Relaxed crystal structures

BiMn7O12 (Cm), relaxed in r2SCAN+U:
{"group": "Im", "cell": {"a": 7.529, "b": 7.464, "c": 7.483, "beta": 90.77}, "sites": [["Bi", "2a", 0.025, 0, 0.98], ["Mn", "2a", 0.5063, 0, 0.5081], ["Mn", "2a", 0.4957, 0, 0.0033], ["Mn", "2a", -0.0011, 0, 0.5112], ["Mn", "4b", 0.2462, 0.2492, 0.2625], ["Mn", "4b", 0.2533, 0.2567, 0.7541], ["O", "2a", 0.1712, 0, 0.3212], ["O", "2a", 0.8296, 0, 0.7061], ["O", "2a", 0.1748, 0, 0.7053], ["O", "2a", 0.814, 0, 0.3321], ["O", "4b", 0.0088, 0.3139, 0.1858], ["O", "4b", 0.9891, 0.3069, 0.8346], ["O", "4b", 0.3024, 0.1741, 1.003], ["O", "4b", 0.6802, 0.1784, 0.0132]]}

Mn2O3 (Ia-3), relaxed in r2SCAN+U:
{"group": "Ia-3", "cell": {"a": 9.461}, "sites": [["Mn", "8a", 0, 0, 0], ["Mn", "24d", 0.2851, 0, 0.25], ["O", "48e", 0.1286, 0.1453, 0.9161]]}

Mn3CrO6 (Ia-3), relaxed in r2SCAN+U:
{"group": "Ia-3", "cell": {"a": 9.418}, "sites": [["Cr", "8a", 0, 0, 0], ["Mn", "24d", 0.2844, 0, 0.25], ["O", "48e", 0.1272, 0.1451, 0.9161]]}

Mn2O3 (Ibca), relaxed in r2SCAN+U:
{"group": "Ibca", "cell": {"a": 9.362, "b": 9.584, "c": 9.448}, "sites": [["Mn", "8a", 0, 0, 0], ["Mn", "8c", 0.2848, 0, 0.25], ["Mn", "8d", 0.25, 0.2892, 0], ["Mn", "8e", 0, 0.25, 0.2821], ["O", "16f", 0.1353, 0.1529, 0.9082], ["O", "16f", 0.9186, 0.1241, 0.1428], ["O", "16f", 0.1444, 0.9201, 0.1264]]}

Mn7CrO12 (C2/c), relaxed in r2SCAN+U:
{"group": "I2/a", "cell": {"a": 9.421, "b": 9.397, "c": 9.507, "beta": 90.06}, "sites": [["Mn", "4a", 0, 0, 0], ["Cr", "4b", 0, 0.5, 0], ["Mn", "4e", 0.25, 0.2844, 0], ["Mn", "4e", 0.25, 0.7852, 0], ["Mn", "8f", 0.2831, -0.0038, 0.2526], ["Mn", "8f", -0.0002, 0.2523, 0.2869], ["O", "8f", 0.1278, 0.1439, 0.9163], ["O", "8f", 0.9081, 0.1366, 0.1525], ["O", "8f", 0.1428, 0.9199, 0.1231], ["O", "8f", 0.3728, 0.854, 0.4189], ["O", "8f", 0.5836, 0.8745, 0.6457], ["O", "8f", 0.3553, 0.0845, 0.6271]]}

Mn3CrO6 (Ibca), relaxed in r2SCAN+U:
{"group": "Ibca", "cell": {"a": 9.188, "b": 9.519, "c": 9.531}, "sites": [["Mn", "8a", 0, 0, 0], ["Cr", "8c", 0.2902, 0, 0.25], ["Mn", "8d", 0.25, 0.2841, 0], ["Mn", "8e", 0, 0.25, 0.2785], ["O", "16f", 0.1496, 0.1431, 0.8949], ["O", "16f", 0.9223, 0.1274, 0.1396], ["O", "16f", 0.1419, 0.9142, 0.1262]]}

Mn3CrO6 (P1), relaxed in r2SCAN+U:
{"group": "P1", "cell": {"a": 4.983, "b": 5.083, "c": 5.365, "alpha": 63.05, "beta": 89.66, "gamma": 61.36}, "sites": [["Mn", "1a", 0, 0, 0], ["Mn", "1a", 0.2041, 0.5891, 0.6032], ["Mn", "1a", 0.7212, 0.5526, 0.1451], ["Cr", "1a", 0.5145, 0.9724, 0.5353], ["O", "1a", 0.1325, 0.0527, 0.3287], ["O", "1a", 0.288, 0.1164, 0.8018], ["O", "1a", 0.4199, 0.4471, 0.3452], ["O", "1a", 0.5789, 0.5015, 0.8084], ["O", "1a", 0.8091, 0.7888, 0.324], ["O", "1a", 0.9172, 0.7768, 0.8147]]}
